Relaxed structures: Fm-3m BaTe(100) on Pa-3 MgTe2(100)

2 cells of BaTe(100) on 1 of MgTe2(100), with [010] along [010]; the film is strained by +0.3% and +0.3% in the plane and +0.2% along its normal. The learned potential PET-MAD placed the film on the substrate, for up to three pairs of terminations. DFT then relaxed up to 6 Å on each side of the interface, with the rest of the substrate held and the rest of the film rigid, and the same atoms of each slab alone.

The interface (12 Ba, 14 Mg and 40 Te atoms), relaxed in r2SCAN+rVV10:
66
Lattice="7.0431 0 0 0 7.0431 0 0 0 57.6" pbc="T T F"
Te 6.22 2.591 7.128
Te 4.353 6.107 7.131
Mg 3.66 3.488 8.204
Mg 6.907 7.017 8.208
Te 2.725 0.717 8.658
Te 0.804 4.244 8.657
Te 6.217 0.832 10.796
Te 4.345 4.352 10.792
Mg 3.476 0.029 11.478
Mg 0.043 3.551 11.477
Te 2.724 2.724 12.317
Te 0.797 6.246 12.317
Te 6.246 2.724 14.243
Te 4.319 6.246 14.243
Mg 0 0 15.041
Mg 3.522 3.522 15.041
Te 2.724 0.797 15.838
Te 0.797 4.319 15.838
Te 6.246 0.797 17.765
Te 4.319 4.319 17.765
Mg 3.522 0 18.562
Mg 0 3.522 18.562
Te 2.724 2.724 19.36
Te 0.797 6.246 19.36
Te 6.246 2.724 21.286
Te 4.319 6.246 21.286
Mg 0 0 22.084
Mg 3.522 3.522 22.084
Te 2.724 0.797 22.882
Te 0.797 4.319 22.882
Te 6.246 0.797 24.808
Te 4.319 4.319 24.808
Mg 7.037 3.511 25.616
Mg 3.525 7.028 25.615
Te 2.735 2.721 26.404
Te 0.78 6.247 26.417
Te 6.217 2.74 28.392
Te 4.349 6.262 28.394
Mg 0.015 0.038 29.148
Mg 3.5 3.558 29.11
Te 2.676 0.891 29.822
Te 0.85 4.405 29.828
Te 6.995 0.303 32.837
Te 3.513 3.825 32.861
Ba 3.526 0.27 33.058
Ba 6.98 3.792 33.052
Ba 7.011 0.308 36.447
Te 3.484 0.311 36.494
Ba 3.489 3.829 36.451
Te 7.017 3.833 36.491
Ba 3.488 0.312 39.975
Te 7.01 0.312 39.975
Te 3.488 3.834 39.975
Ba 7.01 3.834 39.975
Te 3.488 0.312 43.492
Ba 7.01 0.312 43.492
Ba 3.488 3.834 43.492
Te 7.01 3.834 43.492
Ba 3.492 0.315 47.012
Te 7.013 0.317 46.99
Te 3.491 3.838 46.99
Ba 7.013 3.837 47.012
Ba 7.012 0.314 50.407
Ba 3.49 3.836 50.407
Te 3.491 0.317 50.487
Te 7.013 3.838 50.487

The strained slab of Fm-3m BaTe(100) alone (12 Ba and 12 Te atoms), relaxed in r2SCAN+rVV10:
24
Lattice="7.0431 0 0 0 7.0431 0 0 0 30.72" pbc="T T F"
Te 7.009 0.318 6.607
Te 3.488 3.839 6.607
Ba 3.486 0.315 6.687
Ba 7.008 3.837 6.687
Te 3.486 0.316 10.104
Ba 7.006 0.314 10.082
Ba 3.485 3.836 10.082
Te 7.007 3.838 10.104
Ba 3.485 0.313 13.601
Te 7.006 0.313 13.601
Te 3.485 3.835 13.601
Ba 7.006 3.835 13.601
Te 3.485 0.313 17.118
Ba 7.006 0.313 17.118
Ba 3.485 3.835 17.118
Te 7.006 3.835 17.118
Ba 3.488 0.316 20.637
Te 7.009 0.318 20.615
Te 3.488 3.839 20.615
Ba 7.01 3.838 20.637
Ba 7.008 0.315 24.033
Ba 3.487 3.837 24.033
Te 3.488 0.318 24.113
Te 7.01 3.839 24.113
